Relaxed structures: P63/mmc NbSe2(0001) on P-6m2 ZrTe(10-10)

16 cells of NbSe2(0001) on 11 of ZrTe(10-10), with [5-720] along [1-21-9]; the film is strained by −0.9% and −2.3% in the plane and +0.9% along its normal. The learned potential PET-MAD placed the film on the substrate, for up to three pairs of terminations. DFT then relaxed up to 6 Å on each side of the interface, with the rest of the substrate held and the rest of the film rigid, and the same atoms of each slab alone.

The interface (32 Nb, 64 Se, 44 Te and 44 Zr atoms), relaxed in r2SCAN+rVV10:
184
Lattice="3.7854 11.6204 0 -11.3561 7.747 0 0 0 38.4" pbc="T T F"
Zr -1.905 3.875 7.358
Zr -9.476 7.748 7.358
Zr -5.69 7.748 7.358
Zr -1.905 7.748 7.358
Zr 1.881 7.748 7.358
Zr -9.476 11.622 7.358
Zr -5.69 11.622 7.358
Zr -1.905 11.622 7.358
Zr 1.881 11.622 7.358
Zr -5.69 15.495 7.358
Zr -1.905 15.495 7.358
Te -0.01 1.937 8.109
Te -7.581 5.81 8.109
Te -3.796 5.81 8.109
Te -0.01 5.81 8.109
Te -7.581 9.684 8.109
Te -3.796 9.684 8.109
Te -0.01 9.684 8.109
Te -7.581 13.557 8.109
Te -3.796 13.557 8.109
Te -0.01 13.557 8.109
Te -7.581 17.431 8.109
Zr -3.788 3.872 10.318
Zr -0.003 3.872 10.318
Zr -7.574 7.746 10.318
Zr -3.788 7.746 10.318
Zr -0.003 7.746 10.318
Zr -7.574 11.619 10.318
Zr -3.788 11.619 10.318
Zr -0.003 11.619 10.318
Zr 3.783 11.619 10.318
Zr -7.574 15.493 10.318
Zr -3.788 15.493 10.318
Te -1.895 1.936 11.433
Te -5.681 5.809 11.433
Te -1.895 5.809 11.433
Te 1.89 5.809 11.433
Te -9.466 9.683 11.433
Te -5.681 9.683 11.433
Te -1.895 9.683 11.433
Te 1.89 9.683 11.433
Te -5.681 13.556 11.433
Te -1.895 13.556 11.433
Te -5.681 17.43 11.433
Zr -5.676 3.875 13.619
Zr -1.893 3.873 13.618
Zr -9.463 7.745 13.621
Zr -5.677 7.748 13.62
Zr -1.891 7.747 13.618
Zr 1.891 7.745 13.62
Zr -9.464 11.618 13.621
Zr -5.677 11.621 13.621
Zr -1.89 11.621 13.618
Zr 1.891 11.619 13.619
Zr -5.678 15.493 13.621
Te -0.001 1.933 14.705
Te -7.569 5.811 14.709
Te -3.783 5.813 14.707
Te -0.001 5.807 14.708
Te -7.57 9.683 14.709
Te -3.782 9.687 14.706
Te 0 9.683 14.71
Te -7.571 13.554 14.707
Te -3.783 13.561 14.706
Te 0.002 13.557 14.709
Te -7.572 17.427 14.704
Zr -3.779 3.88 16.869
Zr -0.002 3.864 16.866
Zr -7.567 7.748 16.871
Zr 0 7.741 16.871
Zr -3.777 7.755 16.865
Zr -7.57 11.62 16.869
Zr -3.778 11.627 16.864
Zr 0.004 11.621 16.873
Zr 3.782 11.613 16.862
Zr -7.571 15.49 16.863
Zr -3.78 15.497 16.868
Te -1.896 1.938 18.082
Te -5.663 5.833 18.074
Te -1.891 5.808 18.087
Te 1.885 5.792 18.074
Te -9.471 9.659 18.081
Te -5.666 9.709 18.082
Te -1.884 9.682 18.084
Te 1.887 9.677 18.074
Te -5.672 13.567 18.09
Te -1.88 13.565 18.075
Te -5.68 17.419 18.09
Se -3.598 3.353 21.373
Se -0.487 4.773 21.409
Se -3.388 6.745 21.407
Se -0.257 8.173 21.373
Se -0.031 11.573 21.36
Se -0.714 1.384 21.465
Se -6.476 5.267 21.501
Se -9.246 7.233 21.5
Se -6.222 8.652 21.495
Se 2.837 9.629 21.501
Se -3.169 10.132 21.456
Se -9.004 10.624 21.509
Se -5.969 12.053 21.488
Se -2.935 13.512 21.483
Se -8.762 14.004 21.521
Se -5.716 15.451 21.485
Nb 0.356 3.02 23.147
Nb -2.47 4.979 23.066
Nb 0.558 6.409 23.113
Nb -2.205 8.349 23.07
Nb 0.797 9.809 23.089
Nb -1.954 11.736 23.088
Nb 1.044 13.207 23.073
Nb -1.729 15.105 23.119
Nb -5.312 6.871 23.15
Nb -8.161 8.865 23.202
Nb -5.125 10.272 23.17
Nb -7.9 12.24 23.205
Nb -4.894 13.676 23.184
Nb -7.646 15.623 23.199
Nb -4.651 17.072 23.194
Nb -7.418 18.993 23.179
Se -0.787 1.415 24.793
Se -3.561 3.35 24.767
Se -0.541 4.806 24.786
Se -6.42 5.25 24.813
Se -3.324 6.732 24.764
Se -0.284 8.197 24.776
Se -6.183 8.642 24.849
Se 2.755 9.648 24.814
Se -3.093 10.111 24.757
Se -0.027 11.583 24.772
Se -2.864 13.489 24.783
Se -8.836 14.009 24.829
Se -9.269 7.223 24.872
Se -9.057 10.619 24.857
Se -5.947 12.044 24.872
Se -5.714 15.441 24.884
Se -1.656 3.171 27.843
Se 1.42 4.623 27.843
Se -4.495 5.107 27.843
Se -1.419 6.56 27.843
Se -7.334 7.044 27.843
Se 1.656 8.012 27.843
Se -4.258 8.496 27.843
Se -10.173 8.981 27.843
Se -1.183 9.949 27.843
Se -7.098 10.433 27.843
Se 1.893 11.402 27.843
Se -4.022 11.886 27.843
Se -0.946 13.338 27.843
Se -6.861 13.822 27.843
Se -3.785 15.275 27.843
Se -6.624 17.212 27.843
Nb 0.311 3.004 29.511
Nb -2.528 4.941 29.511
Nb 0.548 6.393 29.511
Nb -5.367 6.877 29.511
Nb -2.292 8.33 29.511
Nb -8.206 8.814 29.511
Nb 0.784 9.783 29.511
Nb -5.13 10.267 29.511
Nb -2.055 11.719 29.511
Nb -7.97 12.204 29.511
Nb 1.021 13.172 29.511
Nb -4.894 13.656 29.511
Nb -1.818 15.109 29.511
Nb -7.733 15.593 29.511
Nb -4.657 17.045 29.511
Nb -7.496 18.982 29.511
Se -1.657 3.171 31.201
Se 1.418 4.624 31.201
Se -4.496 5.108 31.201
Se -1.421 6.561 31.201
Se -7.336 7.045 31.201
Se 1.655 8.013 31.201
Se -4.26 8.498 31.201
Se -10.175 8.982 31.201
Se -1.184 9.95 31.201
Se -7.099 10.434 31.201
Se 1.891 11.403 31.201
Se -4.023 11.887 31.201
Se -0.948 13.339 31.201
Se -6.862 13.824 31.201
Se -3.787 15.276 31.201
Se -6.626 17.213 31.201

The strained slab of P63/mmc NbSe2(0001) alone (32 Nb and 64 Se atoms), relaxed in r2SCAN+rVV10:
96
Lattice="3.7854 11.6204 0 -11.3561 7.747 0 0 0 23.04" pbc="T T F"
Se -0.75 1.398 6.694
Se -3.589 3.335 6.694
Se -0.513 4.788 6.694
Se -6.428 5.272 6.694
Se -3.352 6.724 6.694
Se -9.267 7.208 6.694
Se -0.276 8.177 6.694
Se -6.191 8.661 6.694
Se 2.799 9.629 6.694
Se -3.116 10.114 6.694
Se -9.03 10.598 6.694
Se -0.04 11.566 6.694
Se -5.955 12.05 6.694
Se -2.879 13.503 6.694
Se -8.793 13.987 6.694
Se -5.718 15.44 6.694
Nb 0.359 3.018 8.384
Nb -2.48 4.954 8.384
Nb 0.596 6.407 8.384
Nb -5.319 6.891 8.384
Nb -2.243 8.344 8.384
Nb -8.158 8.828 8.384
Nb 0.833 9.796 8.384
Nb -5.082 10.28 8.384
Nb -2.006 11.733 8.384
Nb -7.921 12.217 8.384
Nb 1.069 13.185 8.384
Nb -4.845 13.67 8.384
Nb -1.77 15.122 8.384
Nb -7.685 15.606 8.384
Nb -4.609 17.059 8.384
Nb -7.448 18.996 8.384
Se -0.751 1.398 10.052
Se -3.59 3.335 10.052
Se -0.514 4.787 10.052
Se -6.429 5.271 10.052
Se -3.353 6.724 10.052
Se -9.268 7.208 10.052
Se -0.278 8.176 10.052
Se -6.192 8.661 10.052
Se 2.798 9.629 10.052
Se -3.116 10.113 10.052
Se -9.031 10.597 10.052
Se -0.041 11.566 10.052
Se -5.956 12.05 10.052
Se -2.88 13.502 10.052
Se -8.795 13.987 10.052
Se -5.719 15.439 10.052
Se -1.618 3.164 12.987
Se 1.457 4.616 12.987
Se -4.457 5.1 12.987
Se -1.382 6.553 12.987
Se -7.296 7.037 12.987
Se 1.694 8.005 12.987
Se -4.221 8.49 12.987
Se -10.135 8.974 12.987
Se -1.145 9.942 12.987
Se -7.06 10.426 12.987
Se 1.931 11.395 12.987
Se -3.984 11.879 12.987
Se -0.908 13.331 12.987
Se -6.823 13.816 12.987
Se -3.748 15.268 12.987
Se -6.587 17.205 12.987
Nb 0.349 2.997 14.656
Nb -2.49 4.934 14.656
Nb 0.585 6.386 14.656
Nb -5.329 6.871 14.656
Nb -2.254 8.323 14.656
Nb -8.168 8.807 14.656
Nb 0.822 9.776 14.656
Nb -5.093 10.26 14.656
Nb -2.017 11.712 14.656
Nb -7.932 12.197 14.656
Nb 1.058 13.165 14.656
Nb -4.856 13.649 14.656
Nb -1.781 15.102 14.656
Nb -7.695 15.586 14.656
Nb -4.62 17.038 14.656
Nb -7.459 18.975 14.656
Se -1.62 3.165 16.346
Se 1.456 4.617 16.346
Se -4.459 5.101 16.346
Se -1.383 6.554 16.346
Se -7.298 7.038 16.346
Se 1.692 8.007 16.346
Se -4.222 8.491 16.346
Se -10.137 8.975 16.346
Se -1.147 9.943 16.346
Se -7.061 10.427 16.346
Se 1.929 11.396 16.346
Se -3.986 11.88 16.346
Se -0.91 13.332 16.346
Se -6.825 13.817 16.346
Se -3.749 15.269 16.346
Se -6.588 17.206 16.346
